Relaxed crystal structures

Cs2In3As (P6/mmm), relaxed in r2SCAN+rVV10:
{"group": "P6/mmm", "cell": {"a": 9.431, "c": 6.111}, "sites": [["Cs", "1a", 0, 0, 0], ["Cs", "3f", 0.5, 0, 0], ["In", "6m", 0.1715, 0.343, 0.5], ["As", "2d", "1/3", "2/3", 0.5]]}

CsCdAs (Cmcm), relaxed in r2SCAN+rVV10:
{"group": "Cmcm", "cell": {"a": 4.571, "b": 18.555, "c": 4.648}, "sites": [["Cd", "4c", 0, 0.7499, 0.25], ["As", "4c", 0, 0.3358, 0.25], ["Cs", "4c", 0, 0.0851, 0.25]]}
